Relaxed structures from a DFT study of Be on Si's site in SiC (P63mc)

They can include metastable forms and reference structures, such as a clean host or a free molecule. Learned potentials proposed many of the starting structures, and made any amorphous part.

A periodic cell (BeC200Si199, charge -2), relaxed in r2SCAN:
400
Lattice="15.3893 0 0 -7.6947 13.3275 0 0 0 20.1545" pbc="T T T"
Si 0 0 0.002
Si 3.081 0.002 0.003
Si 6.161 0.005 0.007
Si 9.227 0.005 0.007
Si 12.307 0.002 0.003
Si 1.542 2.668 0.003
Si 4.626 2.672 0.01
Si 10.762 2.672 0.01
Si 13.847 2.668 0.003
Si 0 5.332 0.003
Si 3.084 5.334 0.007
Si 12.304 5.334 0.007
Si -1.541 7.996 0.002
Si 1.54 7.996 0.002
Si 4.618 7.99 0.007
Si 7.694 7.986 0.01
Si 10.771 7.99 0.007
Si -3.077 10.662 0.003
Si -0.001 10.664 0.002
Si 3.076 10.662 0.003
Si 6.155 10.658 0.003
Si 9.233 10.658 0.003
Si 7.694 2.674 0.054
Si 6.162 5.327 0.054
Si 9.226 5.327 0.054
C -0.001 0 1.89
C 3.077 0.001 1.89
C 12.312 0.001 1.89
C -1.54 2.665 1.89
C 1.539 2.665 1.89
C 4.618 2.667 1.89
C 7.694 2.65 1.889
C 10.77 2.667 1.89
C -3.073 5.328 1.892
C -0.001 5.33 1.891
C 3.072 5.328 1.892
C 6.142 5.339 1.889
C 9.246 5.339 1.889
C -4.618 8.003 1.892
C -1.539 7.997 1.89
C 1.538 7.997 1.89
C 4.616 8.003 1.892
C 7.694 7.995 1.89
C -6.157 10.663 1.89
C -3.08 10.663 1.891
C -0.001 10.662 1.89
C 3.079 10.663 1.891
C 6.156 10.663 1.89
C -1.545 13.325 1.892
C 1.544 13.325 1.892
Si -0.001 1.779 2.518
Si 3.089 1.784 2.517
Si 6.19 1.806 2.508
Si 9.198 1.806 2.508
Si 12.299 1.784 2.517
Si -1.545 4.445 2.517
Si 1.544 4.445 2.517
Be 7.694 4.443 2.52
Si 4.659 4.459 2.508
Si 10.73 4.459 2.508
Si -3.086 7.104 2.515
Si -0.001 7.107 2.517
Si 3.084 7.104 2.515
Si 6.162 7.064 2.508
Si 9.226 7.064 2.508
Si -4.618 9.768 2.517
Si -1.54 9.774 2.517
Si 1.539 9.774 2.517
Si 4.617 9.768 2.517
Si 7.694 9.76 2.517
Si -6.155 12.438 2.518
Si -3.074 12.443 2.517
Si -0.001 12.448 2.515
Si 3.073 12.443 2.517
Si 6.154 12.439 2.518
C -0.001 1.778 4.416
C 3.078 1.778 4.415
C 6.157 1.778 4.414
C 9.232 1.778 4.414
C 12.31 1.778 4.415
C -1.54 4.443 4.416
C 1.539 4.443 4.416
C 4.618 4.444 4.414
C 7.694 4.443 4.436
C 10.771 4.444 4.414
C -3.079 7.108 4.414
C 0 7.108 4.415
C 3.078 7.108 4.414
C 6.155 7.107 4.414
C 9.233 7.107 4.414
C -4.617 9.774 4.416
C -1.539 9.774 4.415
C 1.538 9.774 4.415
C 4.616 9.774 4.416
C 7.694 9.773 4.415
C -6.156 12.439 4.416
C -3.078 12.439 4.416
C -0.001 12.44 4.414
C 3.077 12.439 4.416
C 6.155 12.439 4.416
Si -0.001 0 5.034
Si 3.08 0.003 5.033
Si 6.158 0.013 5.03
Si 9.231 0.013 5.03
Si 12.309 0.003 5.033
Si 1.542 2.667 5.033
Si 4.626 2.672 5.026
Si 7.694 2.707 5.011
Si 10.762 2.672 5.026
Si 13.847 2.667 5.033
Si -0.001 5.33 5.034
Si 3.089 5.327 5.03
Si 6.191 5.311 5.011
Si 9.198 5.311 5.011
Si 12.299 5.327 5.03
Si -1.543 7.995 5.033
Si 1.542 7.995 5.033
Si 4.626 7.989 5.03
Si 7.694 7.985 5.026
Si 10.762 7.989 5.03
Si -3.08 10.663 5.034
Si -0.001 10.666 5.033
Si 3.079 10.663 5.034
Si 6.156 10.659 5.033
Si 9.232 10.659 5.033
C -0.001 0 6.928
C 3.078 0.001 6.927
C 6.156 0 6.927
C 9.233 0 6.927
C 12.311 0.001 6.927
C -1.54 2.666 6.927
C 1.539 2.666 6.927
C 4.617 2.666 6.926
C 7.694 2.659 6.931
C 10.771 2.666 6.926
C -3.078 5.332 6.927
C -0.001 5.332 6.927
C 3.077 5.332 6.927
C 6.15 5.335 6.931
C 9.239 5.335 6.931
C -4.617 7.997 6.927
C -1.539 7.997 6.927
C 1.538 7.997 6.927
C 4.616 7.997 6.927
C 7.694 7.996 6.926
C -6.156 10.662 6.927
C -3.078 10.662 6.927
C -0.001 10.662 6.927
C 3.077 10.662 6.927
C 6.155 10.662 6.927
Si 6.161 3.558 7.549
Si 9.227 3.558 7.549
Si 7.694 6.213 7.549
Si 1.54 0.89 7.554
Si 4.619 0.892 7.552
Si 7.694 0.895 7.553
Si 10.769 0.892 7.552
Si 13.849 0.89 7.554
Si -0.001 3.554 7.554
Si 3.082 3.555 7.552
Si 12.307 3.555 7.552
Si -1.542 6.219 7.553
Si 1.541 6.219 7.553
Si 4.621 6.217 7.553
Si 10.767 6.217 7.553
Si -3.081 8.884 7.553
Si -0.001 8.885 7.554
Si 3.08 8.884 7.553
Si 6.157 8.881 7.552
Si 9.232 8.881 7.552
Si 7.694 11.55 7.554
Si -4.617 11.551 7.554
Si -1.539 11.553 7.553
Si 1.538 11.554 7.553
Si 4.616 11.551 7.554
C 1.538 0.889 9.453
C 4.617 0.889 9.453
C 7.694 0.887 9.456
C 10.772 0.889 9.453
C 13.85 0.889 9.453
C -0.001 3.554 9.453
C 3.077 3.555 9.453
C 6.155 3.554 9.454
C 9.233 3.554 9.454
C 12.311 3.555 9.453
C -1.539 6.22 9.453
C 1.538 6.22 9.453
C 4.614 6.221 9.456
C 7.694 6.22 9.454
C 10.774 6.221 9.456
C -3.078 8.886 9.453
C 0 8.885 9.453
C 3.077 8.886 9.453
C 6.155 8.885 9.453
C 9.233 8.885 9.453
C -4.617 11.551 9.453
C -1.54 11.551 9.453
C 1.538 11.551 9.453
C 4.616 11.551 9.453
C 7.694 11.551 9.453
Si -0.001 0 10.075
Si 3.079 0.001 10.074
Si 6.156 0.001 10.075
Si 9.232 0.001 10.075
Si 12.31 0.001 10.074
Si -1.54 2.667 10.074
Si 1.539 2.667 10.074
Si 4.618 2.667 10.074
Si 7.694 2.666 10.073
Si 10.77 2.667 10.074
Si -3.079 5.332 10.075
Si -0.001 5.332 10.074
Si 3.078 5.332 10.075
Si 6.156 5.331 10.073
Si 9.233 5.331 10.073
Si -4.617 7.996 10.075
Si -1.54 7.997 10.074
Si 1.539 7.997 10.074
Si 4.616 7.996 10.075
Si 7.694 7.995 10.074
Si -6.156 10.661 10.074
Si -3.078 10.662 10.074
Si -0.001 10.663 10.074
Si 3.077 10.662 10.074
Si 6.155 10.661 10.074
C -0.001 0 11.966
C 3.077 0 11.966
C 6.155 0 11.967
C 9.234 0 11.967
C 12.311 0 11.966
C -1.539 2.666 11.966
C 1.538 2.666 11.966
C 4.616 2.666 11.966
C 7.694 2.666 11.966
C 10.772 2.666 11.966
C -3.078 5.331 11.967
C -0.001 5.331 11.966
C 3.077 5.331 11.967
C 6.155 5.331 11.966
C 9.233 5.331 11.966
C -4.617 7.997 11.967
C -1.539 7.997 11.966
C 1.538 7.997 11.966
C 4.616 7.997 11.967
C 7.694 7.997 11.966
C -6.156 10.662 11.966
C -3.079 10.662 11.966
C -0.001 10.662 11.966
C 3.077 10.662 11.966
C 6.155 10.662 11.966
Si -0.001 1.778 12.597
Si 3.078 1.778 12.598
Si 6.156 1.778 12.598
Si 9.233 1.778 12.598
Si 12.31 1.778 12.598
Si -1.54 4.443 12.597
Si 1.539 4.443 12.597
Si 4.617 4.443 12.598
Si 7.694 4.443 12.598
Si 10.771 4.443 12.598
Si -3.079 7.108 12.597
Si -0.001 7.108 12.597
Si 3.078 7.108 12.597
Si 6.156 7.108 12.598
Si 9.233 7.108 12.598
Si -4.617 9.774 12.597
Si -1.54 9.774 12.597
Si 1.539 9.774 12.597
Si 4.616 9.774 12.597
Si 7.694 9.773 12.597
Si -6.156 12.439 12.597
Si -3.078 12.44 12.597
Si -0.001 12.44 12.597
Si 3.077 12.44 12.597
Si 6.155 12.439 12.597
C -0.001 1.777 14.492
C 3.078 1.778 14.493
C 6.155 1.778 14.493
C 9.233 1.778 14.493
C 12.311 1.778 14.493
C -1.539 4.443 14.492
C 1.538 4.443 14.492
C 4.617 4.443 14.493
C 7.694 4.443 14.493
C 10.772 4.443 14.493
C -3.078 7.108 14.492
C -0.001 7.108 14.492
C 3.077 7.108 14.492
C 6.155 7.108 14.493
C 9.233 7.108 14.493
C -4.617 9.774 14.492
C -1.54 9.774 14.492
C 1.539 9.774 14.492
C 4.616 9.774 14.492
C 7.694 9.774 14.493
C -6.156 12.439 14.492
C -3.079 12.439 14.492
C -0.001 12.439 14.492
C 3.078 12.439 14.492
C 6.155 12.439 14.492
Si -0.001 0 15.118
Si 3.078 0.001 15.119
Si 6.155 0.001 15.119
Si 9.233 0.001 15.119
Si 12.311 0.001 15.119
Si -1.54 2.666 15.119
Si 1.539 2.666 15.119
Si 4.618 2.667 15.121
Si 7.694 2.667 15.123
Si 10.771 2.667 15.121
Si -3.079 5.331 15.119
Si -0.001 5.331 15.118
Si 3.078 5.331 15.119
Si 6.156 5.331 15.123
Si 9.232 5.331 15.123
Si -1.54 7.997 15.118
Si 1.539 7.997 15.118
Si 4.617 7.996 15.119
Si 7.694 7.995 15.121
Si 10.771 7.996 15.119
Si -6.156 10.662 15.119
Si -3.079 10.663 15.118
Si -0.001 10.663 15.118
Si 3.078 10.663 15.118
Si 6.155 10.662 15.119
C -0.001 0 17.005
C 3.078 0.001 17.005
C 6.155 0 17.003
C 9.233 0 17.003
C 12.311 0.001 17.005
C -1.54 2.666 17.005
C 1.539 2.666 17.005
C 4.617 2.667 17.006
C 7.694 2.666 17.006
C 10.771 2.667 17.006
C -3.078 5.331 17.003
C -0.001 5.331 17.005
C 3.077 5.331 17.003
C 6.156 5.331 17.006
C 9.233 5.331 17.006
C -4.618 7.997 17.003
C -1.54 7.997 17.004
C 1.539 7.997 17.004
C 4.617 7.997 17.003
C 7.694 7.996 17.006
C -6.156 10.662 17.005
C -3.078 10.662 17.005
C -0.001 10.663 17.004
C 3.077 10.662 17.005
C 6.155 10.662 17.005
Si 1.539 0.889 17.639
Si 4.618 0.891 17.642
Si 7.694 0.891 17.645
Si 10.77 0.891 17.642
Si 13.849 0.889 17.639
Si 0 3.554 17.639
Si 3.08 3.555 17.642
Si 12.308 3.555 17.642
Si -1.541 6.219 17.64
Si 1.54 6.219 17.64
Si 4.618 6.219 17.645
Si 10.77 6.219 17.645
Si -3.08 8.885 17.64
Si -0.001 8.885 17.638
Si 3.079 8.885 17.64
Si 6.156 8.883 17.642
Si 9.232 8.883 17.642
Si -4.617 11.551 17.639
Si -1.54 11.553 17.64
Si 1.538 11.553 17.64
Si 4.616 11.551 17.639
Si 7.694 11.55 17.639
Si 6.159 3.556 17.654
Si 9.23 3.556 17.654
Si 7.694 6.216 17.654
C 1.539 0.889 19.532
C 4.617 0.889 19.532
C 7.694 0.889 19.526
C 10.772 0.889 19.532
C 13.85 0.889 19.532
C -0.001 3.554 19.532
C 3.078 3.555 19.532
C 6.157 3.555 19.536
C 9.231 3.555 19.536
C 12.31 3.555 19.532
C -1.539 6.219 19.531
C 1.538 6.219 19.531
C 4.616 6.22 19.526
C 7.694 6.218 19.536
C 10.772 6.22 19.526
C -3.079 8.886 19.531
C -0.001 8.885 19.531
C 3.077 8.886 19.531
C 6.155 8.885 19.532
C 9.233 8.885 19.532
C -4.618 11.551 19.532
C -1.54 11.551 19.531
C 1.539 11.551 19.531
C 4.617 11.551 19.532
C 7.694 11.551 19.532
